Relaxed structures from a DFT study of the gas-phase reaction MoOF4 + Si(OCH3)(OSiH3)3 → MoO(OSi(OSiH3)3)F3 + CH3F; second reactant: a molecular model of a methoxy group, surface modeled: silica

They can include metastable forms and fragments. Learned potentials proposed many of the starting structures.

A free molecule (3 F, 9 H, 1 Mo, 5 O and 4 Si atoms, singlet), relaxed in ωB97X-D3(BJ):
22
pbc="F F F"
Mo -0.529 -0.988 -2.382
F 0.417 0.625 -2.17
F -0.646 -2.825 -2.352
F 0.578 -1.184 -3.85
O -1.964 -0.51 -3.008
O -0.784 -0.91 -0.564
Si -0.078 -0.181 0.746
O -0.611 -0.906 2.075
Si -1.718 -0.591 3.258
H -1.868 -1.822 4.065
H -3.017 -0.221 2.642
H -1.235 0.523 4.11
O -0.494 1.371 0.761
Si -0.198 2.801 -0.012
H 1.227 2.872 -0.415
H -1.084 2.917 -1.194
H -0.505 3.883 0.952
O 1.52 -0.374 0.594
Si 2.535 -0.965 -0.549
H 3.261 0.127 -1.229
H 3.469 -1.926 0.075
H 1.723 -1.717 -1.555

The reactants' complex (1 C, 4 F, 12 H, 1 Mo, 5 O and 4 Si atoms, singlet), relaxed in ωB97X-D3(BJ):
27
pbc="F F F"
Mo -0.142 -0.46 -2.895
F -1.97 -0.304 -2.66
F 0.02 1.242 -2.171
F -0.369 -2.291 -2.951
F 1.633 -0.748 -2.473
O -0.02 -0.117 -4.49
C -1.486 -1.76 -0.193
H -1.685 -2.457 -1.015
H -2.369 -1.127 -0.023
H -1.24 -2.324 0.716
O -0.357 -0.938 -0.567
Si 0.233 0.103 0.599
O 1.673 0.612 0.128
Si 3.231 0.084 -0.017
H 3.262 -1.395 -0.116
H 3.833 0.709 -1.214
H 3.973 0.51 1.196
O 0.315 -0.739 1.979
Si -0.346 -0.561 3.481
H 0.254 -1.597 4.354
H -0.053 0.791 4.015
H -1.816 -0.76 3.402
O -0.805 1.314 0.808
Si -1.32 2.74 0.152
H -2.001 3.483 1.24
H -0.166 3.523 -0.346
H -2.283 2.466 -0.94
